Relaxed surfaces of Rb2TcBr4Cl2 (I4/mmm)

Miller indices refer to the conventional cell with roughly a = 7.5 Å, c = 10.7 Å. A slab's termination, or an adsorbate's site, needn't be the most stable one. Unless it was free, the lattice is the bulk crystal's, which may come from another functional.

A (101) slab (16 Br, 8 Cl, 8 Rb and 4 Tc atoms), relaxed in r2SCAN+rVV10:
36
Lattice="7.2216 0 0 0.1195 12.5764 0 0 0 24.7679" pbc="T T F"
Br 7.057 2.253 7.92
Br 1.627 5.334 7.917
Br 3.506 8.542 7.92
Br 5.297 11.623 7.917
Cl 5.381 5.289 8.126
Cl 1.83 11.577 8.126
Rb 3.438 2.217 8.167
Rb 7.109 8.506 8.167
Tc 7.099 4.292 9.391
Tc 3.548 10.58 9.391
Cl 1.569 3.309 10.729
Cl 5.239 9.597 10.729
Br 3.474 0.029 10.906
Rb 7.055 0.096 10.868
Br 5.362 3.251 10.909
Br 7.145 6.318 10.906
Rb 3.504 6.385 10.868
Br 1.811 9.539 10.909
Br 1.501 1.174 13.859
Rb 7.029 4.328 13.9
Br 3.389 4.395 13.862
Br 5.171 7.462 13.859
Rb 3.478 10.616 13.9
Br 7.06 10.683 13.862
Cl 5.294 1.116 14.039
Cl 1.743 7.404 14.039
Tc 6.985 0.133 15.377
Tc 3.434 6.421 15.377
Rb 3.425 2.207 16.601
Cl 5.152 5.424 16.642
Rb 7.095 8.495 16.601
Cl 1.601 11.712 16.642
Br 7.027 2.171 16.848
Br 3.476 8.459 16.848
Br 1.685 5.379 16.851
Br 5.356 11.667 16.851

A (101) slab with CO added as an adsorbate (16 Br, 1 C, 8 Cl, 1 O, 8 Rb and 4 Tc atoms), relaxed in r2SCAN+rVV10 with the first 18 atoms held:
38
Lattice="7.2216 0 0 0.1195 12.5764 0 0 0 24.7679" pbc="T T F"
Br 7.057 2.253 6.67
Br 1.627 5.334 6.667
Br 3.506 8.542 6.67
Br 5.297 11.623 6.667
Rb 3.438 2.217 6.917
Cl 5.381 5.289 6.876
Rb 7.109 8.506 6.917
Cl 1.83 11.577 6.876
Tc 7.099 4.292 8.141
Tc 3.548 10.58 8.141
Cl 1.569 3.309 9.479
Cl 5.239 9.597 9.479
Rb 7.055 0.096 9.618
Rb 3.504 6.385 9.618
Br 3.474 0.029 9.656
Br 5.362 3.251 9.659
Br 7.145 6.318 9.656
Br 1.811 9.539 9.659
Br 1.502 1.173 12.607
Rb 7.029 4.328 12.649
Br 3.392 4.394 12.607
Br 5.17 7.459 12.604
Rb 3.475 10.616 12.65
Br 7.057 10.685 12.608
Cl 5.297 1.119 12.782
Cl 1.743 7.4 12.788
Tc 6.984 0.133 14.123
Tc 3.436 6.418 14.122
Rb 3.426 2.204 15.344
Cl 5.152 5.423 15.391
Rb 7.085 8.505 15.358
Cl 1.597 11.711 15.391
Br 7.026 2.172 15.595
Br 1.688 5.367 15.594
Br 3.479 8.459 15.592
Br 5.349 11.672 15.595
C 1.256 7.669 18.207
O 1.935 7.265 19.009

A (101) slab with CO added as an adsorbate (16 Br, 1 C, 8 Cl, 1 O, 8 Rb and 4 Tc atoms), relaxed in r2SCAN+rVV10 with the first 18 atoms held:
38
Lattice="7.2216 0 0 0.1195 12.5764 0 0 0 24.7679" pbc="T T F"
Br 7.057 2.253 6.67
Br 1.627 5.334 6.667
Br 3.506 8.542 6.67
Br 5.297 11.623 6.667
Rb 3.438 2.217 6.917
Cl 5.381 5.289 6.876
Rb 7.109 8.506 6.917
Cl 1.83 11.577 6.876
Tc 7.099 4.292 8.141
Tc 3.548 10.58 8.141
Cl 1.569 3.309 9.479
Cl 5.239 9.597 9.479
Rb 7.055 0.096 9.618
Rb 3.504 6.385 9.618
Br 3.474 0.029 9.656
Br 5.362 3.251 9.659
Br 7.145 6.318 9.656
Br 1.811 9.539 9.659
Br 1.504 1.179 12.597
Rb 7.037 4.333 12.648
Br 3.399 4.391 12.607
Br 5.175 7.459 12.602
Rb 3.49 10.609 12.648
Br 7.075 10.678 12.618
Cl 5.302 1.106 12.787
Cl 1.751 7.395 12.78
Tc 7 0.133 14.121
Tc 3.441 6.417 14.121
Rb 3.436 2.21 15.343
Cl 5.16 5.418 15.386
Rb 7.093 8.454 15.355
Cl 1.636 11.731 15.376
Br 7.036 2.171 15.594
Br 1.697 5.367 15.597
Br 3.477 8.455 15.594
Br 5.379 11.664 15.606
C 0.307 10.209 18.067
O 0.474 11.025 18.823

A (101) slab with CO added as an adsorbate (16 Br, 1 C, 8 Cl, 1 O, 8 Rb and 4 Tc atoms, net moment 2 μB), relaxed in r2SCAN+rVV10 with the first 18 atoms held:
38
Lattice="7.2216 0 0 0.1195 12.5764 0 0 0 24.7679" pbc="T T F"
Br 7.057 2.253 6.67
Br 1.627 5.334 6.667
Br 3.506 8.542 6.67
Br 5.297 11.623 6.667
Rb 3.438 2.217 6.917
Cl 5.381 5.289 6.876
Rb 7.109 8.506 6.917
Cl 1.83 11.577 6.876
Tc 7.099 4.292 8.141
Tc 3.548 10.58 8.141
Cl 1.569 3.309 9.479
Cl 5.239 9.597 9.479
Rb 7.055 0.096 9.618
Rb 3.504 6.385 9.618
Br 3.474 0.029 9.656
Br 5.362 3.251 9.659
Br 7.145 6.318 9.656
Br 1.811 9.539 9.659
Rb 7.111 4.307 12.515
Rb 3.568 10.591 12.549
Br 3.442 4.358 12.59
Br 5.202 7.427 12.567
Br 6.993 10.741 12.649
Br 1.626 1.092 12.799
Cl 1.782 7.381 12.77
Cl 5.43 1.034 12.898
Tc 3.473 6.39 14.094
Tc 7.098 0.087 14.372
Cl 1.651 11.033 15.129
Rb 7.037 8.35 15.32
Rb 3.424 2.246 15.377
Br 6.764 2.487 15.383
Cl 5.196 5.409 15.371
Br 1.725 5.344 15.57
Br 3.54 8.381 15.606
Br 5.307 11.635 15.701
C 0.651 0.436 16.103
O 1.105 0.567 17.154

A (101) slab (16 Br, 8 Cl, 8 Rb and 4 Tc atoms), relaxed in HSE06+D4 with the first 18 atoms held:
36
Lattice="7.2216 0 0 0.1195 12.5764 0 0 0 24.7679" pbc="T T F"
Br 7.057 2.253 6.67
Br 1.627 5.334 6.667
Br 3.506 8.542 6.67
Br 5.297 11.623 6.667
Rb 3.438 2.217 6.917
Cl 5.381 5.289 6.876
Rb 7.109 8.506 6.917
Cl 1.83 11.577 6.876
Tc 7.099 4.292 8.141
Tc 3.548 10.58 8.141
Cl 1.569 3.309 9.479
Cl 5.239 9.597 9.479
Rb 7.055 0.096 9.618
Rb 3.504 6.385 9.618
Br 3.474 0.029 9.656
Br 5.362 3.251 9.659
Br 7.145 6.318 9.656
Br 1.811 9.539 9.659
Br 1.488 1.17 12.664
Rb 7.027 4.33 12.682
Br 3.387 4.408 12.668
Br 5.158 7.458 12.664
Rb 3.476 10.618 12.682
Br 7.057 10.696 12.668
Cl 5.301 1.112 12.849
Cl 1.75 7.4 12.849
Tc 6.985 0.134 14.174
Tc 3.434 6.422 14.174
Rb 3.426 2.207 15.419
Cl 5.141 5.431 15.435
Rb 7.096 8.495 15.419
Cl 1.59 11.719 15.435
Br 7.029 2.157 15.642
Br 1.7 5.384 15.646
Br 3.478 8.446 15.642
Br 5.37 11.672 15.646

A (101) slab with CO added as an adsorbate (16 Br, 1 C, 8 Cl, 1 O, 8 Rb and 4 Tc atoms), relaxed in HSE06+D4 with the first 18 atoms held:
38
Lattice="7.2216 0 0 0.1195 12.5764 0 0 0 24.7679" pbc="T T F"
Br 7.057 2.253 6.67
Br 1.627 5.334 6.667
Br 3.506 8.542 6.67
Br 5.297 11.623 6.667
Rb 3.438 2.217 6.917
Cl 5.381 5.289 6.876
Rb 7.109 8.506 6.917
Cl 1.83 11.577 6.876
Tc 7.099 4.292 8.141
Tc 3.548 10.58 8.141
Cl 1.569 3.309 9.479
Cl 5.239 9.597 9.479
Rb 7.055 0.096 9.618
Rb 3.504 6.385 9.618
Br 3.474 0.029 9.656
Br 5.362 3.251 9.659
Br 7.145 6.318 9.656
Br 1.811 9.539 9.659
Br 1.479 1.181 12.658
Rb 7.024 4.336 12.69
Br 3.389 4.407 12.669
Br 5.151 7.459 12.662
Rb 3.478 10.617 12.692
Br 7.066 10.696 12.683
Cl 5.297 1.106 12.866
Cl 1.745 7.394 12.858
Tc 6.992 0.138 14.182
Tc 3.432 6.421 14.179
Rb 3.428 2.212 15.433
Cl 5.142 5.431 15.438
Rb 7.08 8.451 15.446
Cl 1.62 11.745 15.429
Br 3.471 8.445 15.649
Br 7.032 2.16 15.654
Br 1.706 5.374 15.656
Br 5.388 11.672 15.668
C 0.332 10.224 18.212
O 0.504 11.025 18.976
